Relaxed point defects in TiVAl2 (I4/mmm)

Each is one defect in a periodic cell, named by the atoms that it adds and removes. Nearby atoms may have rearranged, and its site needn't be the most stable one. Unless it was free, the lattice is the bulk crystal's, which may come from another functional.

One Ti vacancy (Al32Ti15V16, net moment 7.2 μB), relaxed in r2SCAN:
63
Lattice="7.8238 7.8238 0 0 -7.8238 -7.9981 -15.6477 15.6477 15.9962" pbc="T T T"
Al 0 -5.882 -6.03
Al 1.951 -3.907 -5.997
Al 3.907 -1.951 -5.997
Al 5.882 0 -6.03
V 0 -3.912 -3.999
Ti -1.944 -1.944 -3.971
V 0 0 -3.99
V 3.912 0 -3.999
Ti 1.944 1.944 -3.971
Ti 5.879 1.944 -4.027
Al -3.917 -1.951 -2.001
Al -1.942 0 -1.968
Al 0 1.942 -1.968
Al 1.951 3.917 -2.001
Ti -3.933 0 0
V -1.935 1.935 0
V 1.935 1.935 0
Ti 0 3.933 0
Ti 3.912 3.912 0
V 1.949 5.875 0
V 5.889 5.889 0
Al -5.873 3.907 2.001
Al -1.951 3.917 2.001
Al -3.907 5.873 2.001
Al 0 5.873 2.009
Al -1.951 7.824 2.009
Al 1.951 7.824 2.009
Al 0 9.775 2.009
Al 3.907 9.775 2.001
V -7.824 3.912 3.999
V -3.912 3.912 3.999
Ti -5.879 5.879 3.971
V -3.912 7.824 3.999
Ti -1.944 9.768 4.027
Al -11.731 5.873 5.997
Al -7.824 5.873 5.989
Al -9.775 7.824 5.989
Al -5.873 7.824 5.989
Al -7.824 9.775 5.989
Al -3.917 9.775 5.997
Al -5.873 11.731 5.997
Al -1.951 11.74 5.997
Ti -11.715 7.824 7.998
Ti -7.824 7.824 7.998
V -9.773 9.773 7.998
V -5.875 9.773 7.998
Ti -7.824 11.715 7.998
Ti -3.912 11.736 7.998
V -5.889 13.713 7.998
V -1.949 13.699 7.998
Al -9.775 11.731 10
Al -7.824 13.706 9.967
Al -5.882 15.648 9.967
Al -3.907 17.599 10
V -11.736 11.736 11.997
Ti -13.703 13.703 12.025
Ti -9.768 13.703 11.969
V -7.824 15.648 11.988
Ti -5.879 17.592 11.969
Al -13.706 15.648 14.028
Al -11.731 17.599 13.995
Al -9.775 19.555 13.995
Al -7.824 21.53 14.028

One V vacancy (Al32Ti16V15, net moment 2.5 μB), relaxed in r2SCAN:
63
Lattice="7.8238 7.8238 0 0 -7.8238 -7.9981 -15.6477 15.6477 15.9962" pbc="T T T"
Ti 7.824 0 -7.997
Al 1.954 -3.912 -5.997
Al 3.912 -1.954 -5.997
Al 5.867 0 -5.996
Al 7.824 1.957 -5.996
Ti 5.868 1.955 -3.999
Al -3.912 -1.954 -2.001
Al 0 -1.955 -1.999
Al -1.955 0 -1.999
Al 1.955 0 -1.999
Al 0 1.955 -1.999
Al 3.912 1.954 -2.001
Al 1.954 3.912 -2.001
Al 5.87 3.912 -2.001
Ti -3.912 0 0
V -1.956 1.956 0.012
Ti 0 3.912 0
Ti 3.912 3.912 0
V 1.956 5.868 -0.012
Al -5.87 3.912 2.001
Al -1.954 3.912 2.001
Al -3.912 5.87 2.001
Al 0 5.869 1.999
Al -1.955 7.824 1.999
Al 1.955 7.824 1.999
Al 0 9.778 1.999
Al 3.912 9.778 2.001
V -7.824 3.92 3.999
V -3.912 3.912 3.999
Ti -5.868 5.868 3.999
Ti -1.958 5.865 3.999
V -3.92 7.824 3.999
V 0 7.824 3.999
Ti -1.958 9.782 3.999
Ti 1.958 9.782 3.999
Al -11.736 5.87 5.997
Al -7.824 5.867 5.996
Al -9.781 7.824 5.996
Al -5.867 7.824 5.996
Al -7.824 9.781 5.996
Al -3.912 9.778 5.997
Al -5.87 11.736 5.997
Al -1.954 11.736 5.997
Ti -11.736 7.824 7.998
Ti -7.824 7.824 7.997
V -13.692 9.78 8.01
V -9.78 9.78 7.986
V -5.868 9.78 7.986
Ti -7.824 11.736 7.998
Ti -3.912 11.736 7.998
V -9.78 13.692 8.01
V -5.868 13.692 8.01
V -1.956 13.692 7.986
Al -9.778 11.736 9.999
Al -7.824 13.691 10
Al -5.867 15.648 10
Al -3.912 17.602 9.999
V -11.736 11.736 11.997
Ti -13.689 13.689 11.997
Ti -9.779 13.692 11.997
V -11.727 15.648 11.997
Ti -5.868 17.603 11.997
V -7.824 19.551 11.997

One Al vacancy (Al31Ti16V16, net moment 5.4 μB), relaxed in r2SCAN:
63
Lattice="7.8238 7.8238 0 0 -7.8238 -7.9981 -15.6477 15.6477 15.9962" pbc="T T T"
Al 1.943 -3.925 -5.999
Al 3.912 -1.956 -5.999
Al 5.881 0.013 -5.999
V 0 -3.863 -3.969
Ti 1.964 -1.941 -3.995
V 0 -0.003 -4
Ti 1.952 1.956 -3.99
Ti 5.907 1.956 -4.042
V 3.927 3.901 -3.999
Al -3.912 -1.956 -2
Al 0 -1.931 -1.986
Al -1.956 0.003 -1.995
Al 1.956 0.003 -1.995
Al 0 1.956 -1.972
Al 1.956 3.909 -1.995
Al 5.871 3.912 -2.004
V -5.865 1.956 0.001
V -2.005 1.956 -0.03
Ti 0 3.873 0.043
V -1.945 5.853 0
V 1.945 5.853 0
V 5.878 5.883 0
Ti 3.897 7.816 -0.004
Al -7.824 1.956 2
Al -3.906 1.956 1.998
Al -5.87 3.91 2
Al -1.943 3.899 2
Al -3.912 5.868 2
Al 0 5.862 2.001
Al -1.954 7.826 2
Al 1.954 7.826 2
V -7.824 3.915 3.998
Ti -9.788 5.853 4.003
Ti -5.86 5.853 4.003
Ti -1.964 5.883 4.003
V -7.824 7.775 4.029
V -3.927 7.834 3.999
Ti -1.952 9.78 4.008
Al -11.736 5.868 5.999
Al -9.777 7.824 5.994
Al -5.871 7.824 5.994
Al -7.824 9.78 5.971
Al -3.937 9.78 5.985
Al -5.871 11.736 5.994
Al -1.956 11.733 6.003
Al 0 13.667 6.012
Ti -7.824 7.828 7.989
V -9.783 9.78 7.999
Ti -7.824 11.731 7.989
Ti -3.927 11.744 7.994
V -5.878 13.707 7.999
Ti -3.897 15.64 7.994
Ti -7.824 15.686 8.041
Al -11.742 9.78 9.997
Al -9.778 11.734 9.998
Al -7.824 13.698 9.999
Al -5.881 15.66 9.998
V -11.72 15.658 11.997
Ti -5.907 17.604 11.954
V -3.927 19.549 11.997
Al -11.711 17.604 13.983
V -13.643 17.604 15.966
Ti -11.721 19.568 15.992
